Relaxed structures: Im-3m V(110) on R-3c Ga2O3(0001)

10 cells of V(110) on 3 of Ga2O3(0001), with [1-13] along [1-210]; the film is strained by +2.5% and +0.4% in the plane and −2.1% along its normal. The learned potential PET-MAD placed the film on the substrate, for up to three pairs of terminations. DFT then relaxed up to 6 Å on each side of the interface, with the rest of the substrate held and the rest of the film rigid, and the same atoms of each slab alone.

The interface (Ga48O72V60), relaxed in r2SCAN+rVV10:
180
Lattice="4.9855 0 0 -2.4927 12.9527 0 0 0 43.2" pbc="T T F"
Ga 0 2.878 7.45
Ga 2.492 7.196 7.45
Ga 0 11.513 7.45
O 1.554 0.06 7.584
O 4.154 1.317 7.585
O 1.766 2.94 7.584
O 4.047 4.377 7.584
O 1.662 5.635 7.585
O -0.726 7.258 7.584
O 1.554 8.695 7.584
O -0.831 9.952 7.585
O 1.766 11.575 7.584
Ga 2.492 1.438 8.473
Ga -0.001 5.756 8.473
Ga 2.492 10.073 8.473
Ga 4.985 0 8.827
Ga 2.492 4.318 8.827
Ga -0.001 8.635 8.827
O 3.268 0.107 9.823
O 0.952 1.434 9.824
O 3.258 2.776 9.823
O 0.775 4.424 9.823
O 3.445 5.751 9.824
O 0.765 7.094 9.823
O 3.268 8.742 9.823
O 0.952 10.069 9.824
O -1.727 11.411 9.823
Ga -0.001 2.879 10.68
Ga 2.492 7.196 10.68
Ga -0.001 11.514 10.68
Ga 2.493 1.44 11.243
Ga 0 5.757 11.243
Ga 2.493 10.075 11.243
O 4.229 1.568 12.074
O 1.513 2.878 12.074
O -0.756 4.188 12.074
O 1.736 5.886 12.074
O -0.98 7.196 12.074
O 1.736 8.506 12.074
O -0.756 10.204 12.074
O 1.513 11.514 12.074
O -0.756 12.823 12.074
Ga 0 0 12.898
Ga 2.493 4.318 12.898
Ga 0 8.635 12.898
Ga 0 2.878 13.487
Ga 2.493 7.196 13.487
Ga 0 11.514 13.487
O 3.473 0 14.311
O 0.756 1.31 14.311
O 3.249 3.008 14.311
O 0.98 4.318 14.311
O 3.249 5.628 14.311
O 0.756 7.325 14.311
O -1.513 8.635 14.311
O 0.756 9.945 14.311
O -1.736 11.643 14.311
Ga 2.493 1.439 15.135
Ga 0 5.757 15.135
Ga 2.493 10.074 15.135
Ga 0 0 15.723
Ga 2.493 4.318 15.723
Ga 0 8.635 15.723
O 1.736 0.129 16.548
O 4.005 1.439 16.548
O 1.736 2.749 16.548
O -0.756 4.447 16.548
O 1.513 5.757 16.548
O -0.756 7.067 16.548
O 1.736 8.764 16.548
O -0.98 10.074 16.548
O 1.736 11.384 16.548
Ga 0 2.878 17.372
Ga 2.493 7.196 17.372
Ga 0 11.514 17.372
Ga 2.493 1.439 17.96
Ga 0 5.757 17.96
Ga 2.493 10.074 17.96
O 0.75 1.564 18.767
O 3.47 2.888 18.78
O 0.752 4.189 18.78
O 3.251 5.879 18.776
O 0.986 7.196 18.777
O 3.257 8.505 18.777
O 0.75 10.2 18.771
O -1.515 11.516 18.78
O 0.75 12.822 18.78
Ga 4.978 0.002 19.579
Ga 2.484 4.32 19.579
Ga 0.007 8.632 19.578
Ga -0.004 2.875 20.193
Ga 2.506 7.194 20.193
Ga -0.009 11.515 20.191
O 1.503 0.013 21.023
O 4.196 1.327 20.996
O 1.727 2.97 21.009
O 1.75 5.628 21.01
O -0.75 7.289 21.015
O 1.548 8.653 21.003
O -0.777 9.966 21.031
O 1.724 11.6 21.01
O 4.06 4.325 21.055
Ga 2.46 1.437 21.975
Ga 0.052 5.751 22.011
Ga 2.49 10.063 21.984
Ga 4.938 0.013 22.317
Ga 2.535 4.303 22.324
Ga 0.005 8.617 22.319
O 3.266 0.138 23.169
O 0.744 7.133 23.2
O 3.13 2.765 23.267
O 0.935 4.468 23.294
O 3.491 5.67 23.318
O -1.623 8.776 23.284
O 0.94 9.976 23.278
O -1.845 11.45 23.276
O 0.826 1.345 23.371
Ga -0.016 11.54 23.714
Ga 2.476 7.208 23.815
Ga -0.066 2.978 23.875
V 2.527 2.303 25.438
V 3.813 5.77 25.426
V 0.839 9.934 25.428
V -1.897 11.287 25.398
V 0.433 0.931 25.465
V 1.625 4.682 25.538
V -1.428 8.852 25.501
V 0.967 7.193 25.805
V 0.552 12.736 25.843
V -0.376 3.379 26.246
V 2.161 9.294 27.491
V -0.504 10.605 27.527
V 1.546 0.189 27.616
V 2.587 6.737 27.579
V -0.158 8.08 27.592
V 1.797 11.837 27.582
V 3.804 1.488 27.745
V 0.358 5.457 27.709
V 1.138 2.724 27.798
V 3.031 4.237 27.796
V -1.446 8.688 29.63
V 0.835 9.94 29.64
V 0.141 0.81 29.708
V 2.358 2.153 29.748
V -0.423 3.482 29.71
V 1.793 4.82 29.749
V -0.98 6.138 29.709
V 1.28 7.399 29.669
V -1.868 11.194 29.654
V 0.382 12.49 29.657
V 1.449 0.238 31.719
V 3.692 1.534 31.719
V 0.95 2.829 31.719
V 3.194 4.124 31.719
V 0.452 5.419 31.719
V 2.695 6.715 31.719
V -0.047 8.01 31.719
V 2.197 9.305 31.719
V -0.545 10.6 31.719
V 1.698 11.896 31.719
V 0.072 0.891 33.822
V 2.316 2.186 33.822
V -0.426 3.481 33.822
V 1.817 4.776 33.822
V -0.925 6.072 33.822
V 1.318 7.367 33.822
V -1.423 8.662 33.822
V 0.82 9.957 33.822
V -1.922 11.253 33.822
V 0.321 12.548 33.822
V 1.439 0.251 35.739
V 3.683 1.546 35.739
V 0.941 2.841 35.739
V 3.184 4.136 35.739
V 0.442 5.432 35.739
V 2.685 6.727 35.739
V -0.057 8.022 35.739
V 2.187 9.317 35.739
V -0.555 10.613 35.739
V 1.688 11.908 35.739

The strained slab of Im-3m V(110) alone (V60), relaxed in r2SCAN+rVV10:
60
Lattice="4.9855 0 0 -2.4927 12.9527 0 0 0 24" pbc="T T F"
V 0.075 0.907 6.998
V 2.317 2.202 6.999
V -0.423 3.498 6.999
V 1.821 4.793 6.998
V -0.92 6.089 6.998
V 1.322 7.384 6.998
V -1.42 8.679 6.998
V 0.823 9.975 6.999
V -1.918 11.271 6.998
V 0.324 12.567 6.998
V 1.446 0.26 8.929
V 3.689 1.555 8.929
V 0.947 2.85 8.928
V 3.191 4.146 8.928
V 0.449 5.441 8.928
V 2.693 6.736 8.928
V -0.049 8.031 8.927
V 2.194 9.327 8.928
V -0.548 10.622 8.928
V 1.696 11.917 8.929
V 0.074 0.908 11.007
V 2.317 2.203 11.007
V -0.425 3.499 11.007
V 1.82 4.794 11.006
V -0.922 6.089 11.006
V 1.321 7.384 11.007
V -1.421 8.679 11.006
V 0.823 9.975 11.006
V -1.919 11.27 11.007
V 0.324 12.565 11.007
V 1.443 0.262 13.022
V 3.686 1.557 13.022
V 0.944 2.853 13.022
V 3.188 4.148 13.022
V 0.446 5.443 13.022
V 2.689 6.739 13.022
V -0.053 8.034 13.022
V 2.191 9.329 13.022
V -0.551 10.624 13.022
V 1.692 11.919 13.022
V 0.066 0.914 15.124
V 2.31 2.21 15.124
V -0.432 3.505 15.124
V 1.811 4.8 15.124
V -0.931 6.096 15.124
V 1.312 7.391 15.124
V -1.429 8.686 15.124
V 0.814 9.981 15.124
V -1.928 11.277 15.124
V 0.315 12.572 15.124
V 1.433 0.275 17.042
V 3.676 1.57 17.042
V 0.934 2.865 17.042
V 3.178 4.16 17.042
V 0.436 5.455 17.042
V 2.679 6.751 17.042
V -0.063 8.046 17.042
V 2.181 9.341 17.042
V -0.561 10.637 17.042
V 1.682 11.932 17.042
